Relaxed structures from a DFT study of the aqueous cleavage of the Si-H bond of SiH-H on an edge of a ten-atom cage cut from silicon and capped with H, as on a (100) face (a cluster model of silicon) by OH⁻; 3 further explicit waters

They can include metastable forms and fragments. Learned potentials proposed many of the starting structures.

The reactants' complex (23 H, 4 O and 10 Si atoms, charge -1, singlet), relaxed in B3LYP-D4 in a continuum of water:
37
pbc="F F F"
Si -0.648 -0.547 -2.087
Si 1.004 1.098 -1.825
Si 2.014 0.964 0.288
Si 0.389 1.148 1.969
Si -1.273 -0.493 1.742
Si -2.252 -0.353 -0.386
Si -3.268 1.755 -0.576
Si -1.653 3.443 -0.34
Si -0.027 3.199 -2.015
Si -0.632 3.253 1.765
H 0.386 4.329 1.927
O -0.779 -4.163 -0.14
O 2.96 -2.595 -1.565
O 1.734 -3.744 0.436
O 2.197 -2.449 2.656
H -0.047 -1.907 -2.086
H -1.32 -0.35 -3.403
H 2.038 0.95 -2.89
H 2.776 -0.306 0.424
H 2.982 2.089 0.429
H 1.032 1.034 3.31
H -2.326 -0.251 2.769
H -0.71 -1.847 1.983
H -3.285 -1.419 -0.54
H -3.933 1.88 -1.903
H -4.313 1.912 0.474
H -2.304 4.781 -0.463
H 0.993 4.278 -1.885
H -0.663 3.332 -3.356
H -1.653 3.426 2.836
H -0.909 -3.785 -1.021
H 3.331 -1.777 -1.205
H 2.489 -3.034 -0.776
H 2.139 -4.617 0.54
H 0.203 -3.995 0.071
H 2 -2.956 1.795
H 1.328 -2.281 3.047

The products' complex (23 H, 4 O and 10 Si atoms, charge -1, singlet), relaxed in B3LYP-D4 in a continuum of water:
37
pbc="F F F"
Si 3.422 -2.034 -0.229
Si 1.521 -3.337 -0.672
Si 0.103 -3.278 1.196
Si -0.57 -1.071 1.63
Si 1.359 0.185 2.086
Si 2.778 0.178 0.217
Si 1.65 1.026 -1.658
Si -0.287 -0.236 -2.065
Si 0.389 -2.439 -2.519
Si -1.754 -0.177 -0.211
H 0.879 4.334 0.98
O -2.341 1.298 0.08
O -1.693 3.363 -1.446
O -2.012 2.482 2.428
O -4.966 1.681 0.071
H 4.157 -2.594 0.94
H 4.344 -2.069 -1.399
H 1.932 -4.743 -0.958
H -1.087 -4.138 0.94
H 0.815 -3.848 2.376
H -1.428 -1.079 2.855
H 1 1.589 2.434
H 2.091 -0.383 3.254
H 3.992 1 0.496
H 1.307 2.457 -1.429
H 2.563 0.976 -2.836
H -0.956 0.307 -3.287
H 1.283 -2.475 -3.712
H -0.797 -3.287 -2.83
H -2.835 -1.174 -0.519
H -2.11 2.026 1.542
H -0.747 3.507 -1.3
H -1.918 2.574 -0.871
H 0.236 3.939 0.881
H -1.057 2.597 2.538
H -3.977 1.517 0.086
H -5.286 1.326 0.912

An intermediate (23 H, 4 O and 10 Si atoms, charge -1, singlet), relaxed in B3LYP-D4 in a continuum of water:
37
pbc="F F F"
Si -4.398 -0.119 -0.242
Si -2.869 1.383 0.712
Si -1.298 0.106 1.894
Si -0.152 -1.435 0.54
Si -1.637 -2.697 -0.772
Si -3.306 -1.443 -1.841
Si -2.184 -0.077 -3.38
Si -0.451 0.944 -2.156
Si -1.718 2.54 -0.973
Si 1.594 -0.406 -0.627
H 1.927 -0.926 -1.977
O 4.986 1.687 2.658
O 2.937 -0.121 2.889
O 5.36 0.471 0.118
O 2.989 -0.998 0.283
H -5.018 -0.972 0.814
H -5.511 0.634 -0.893
H -3.593 2.277 1.668
H -1.981 -0.644 2.99
H -0.296 0.995 2.554
H 0.438 -2.42 1.51
H -2.259 -3.726 0.114
H -0.856 -3.448 -1.8
H -4.293 -2.379 -2.463
H -3.184 0.794 -4.078
H -1.655 -0.99 -4.443
H 0.194 1.823 -3.217
H -2.709 3.371 -1.73
H -0.841 3.531 -0.272
H 1.895 1.019 -0.359
H 4.233 1.068 2.83
H 2.936 -0.476 1.965
H 2.061 0.28 3.004
H 5.329 0.938 0.981
H 5.658 1.454 3.316
H 4.545 -0.08 0.125
H 3.13 -1.958 0.261

An intermediate (23 H, 4 O and 10 Si atoms, charge -1, singlet), relaxed in B3LYP-D4 in a continuum of water:
37
pbc="F F F"
Si 0.721 1.203 3.535
Si 2.149 2.327 2.047
Si 0.869 3.711 0.651
Si -0.678 2.414 -0.549
Si -2.076 1.334 0.996
Si -0.807 -0.118 2.334
Si 0.47 -1.668 1.119
Si 1.762 -0.544 -0.485
Si 3.295 0.782 0.703
Si 0.441 0.825 -1.875
H -2.038 -1.487 -1.618
O 0.488 -2.237 -4.216
O -1.091 -3.689 -2.396
O -0.612 -0.059 -2.8
O -3.455 -2.503 0.22
H 1.525 0.344 4.449
H -0.004 2.2 4.371
H 3.128 3.152 2.814
H 0.148 4.727 1.467
H 1.765 4.44 -0.29
H -1.5 3.309 -1.417
H -3.177 0.618 0.301
H -2.698 2.352 1.892
H -1.697 -0.834 3.294
H -0.382 -2.719 0.506
H 1.387 -2.343 2.083
H 2.512 -1.54 -1.307
H 4.187 1.516 -0.239
H 4.156 -0.087 1.554
H 1.343 1.538 -2.822
H 0.178 -1.382 -3.847
H -1.499 -2.83 -2.073
H -1.83 -4.175 -2.791
H -0.007 -2.883 -3.664
H -1.271 -0.694 -2.269
H -2.809 -2.905 0.82
H -2.892 -2.096 -0.498
